Cubic Sr6AlInO2 from first principles

This crystal was built from Sr3InO (Pm-3m; itself a constructed crystal) by replacing 50% of the In by Al in an ordered pattern.

How was it computed?
The geometry is from r2SCAN (VASP, 520 eV cutoff) under symmetry constraints. Single-point runs followed with the hybrid HSE06 (VASP). Values from PBEsol (VASP) and the machine-learned potential SevenNet-l3i5 follow a separate relaxation.

Computing times, on virtual CPUs of a shared Intel Xeon server
Method | k-points | One run
r2SCAN (VASP) | 6×6×6 | 3.4 min on 2 CPUs
PBEsol (VASP) | 6×6×6 | 3.3 min on 1 CPU
rSCAN (VASP) | 6×6×6 | 3.3 min on 4 CPUs
HSE06 (VASP) | 6×6×6 | 47 min on 16 CPUs
HSEsol (VASP) | 6×6×6 | 43 min on 16 CPUs
SevenNet-l3i5 | n/a | under 1 s on 1 CPU
One run is the wall time to compute the 10-atom cell from scratch, at fixed geometry with those k-points, plus any analysis of its bands, orbitals and charges, which differs between methods. HSE06 (VASP) takes its exact exchange from every second k-point along each axis. HSEsol (VASP) takes its exact exchange from every second k-point along each axis.

HSE06 tends to make a metal's bands too wide and its moments too large, so a GGA is often nearer to measurement. The density of states is a broadened average over interpolated bands, and can be 20% or more from the value at the Fermi level itself.

Where are the atoms?
Cubic, Fm-3m (No. 225), with a = 10.379 Å
O 8c (1/4, 1/4, 1/4)
Sr 24d (0, 1/4, 1/4)
Al 4a (0, 0, 0)
In 4b (0, 0, 1/2)

What does the calculation predict?
Property | r2SCAN | HSE06 | PBEsol | SevenNet-l3i5
Formation energy (eV/atom) | −1.381 | n/a | −1.268 | −1.256
Volume per atom (Å³) | 27.95 | n/a | 27.08 | 28.51
Bulk modulus (GPa) | 43 | n/a | 43 | 38
Density of states within 0.4 eV of E_F (states/eV per atom) | 0.65 | 0.54 | 0.69 | n/a
Shear modulus (GPa) | 21 | n/a | 21 | 21
Debye temperature from elasticity (K) | 248 | n/a | 247 | 248

It has no band gap in r2SCAN, and the states at the Fermi level are mainly Sr d and In p. It has none in HSE06 or HSEsol either.

What is known of its stability?
At 0 K, PBEsol finds a vibration that is very soft or unstable, though local-orbital vdW-DF-cx in the program SIESTA finds no imaginary vibration at the zone centre.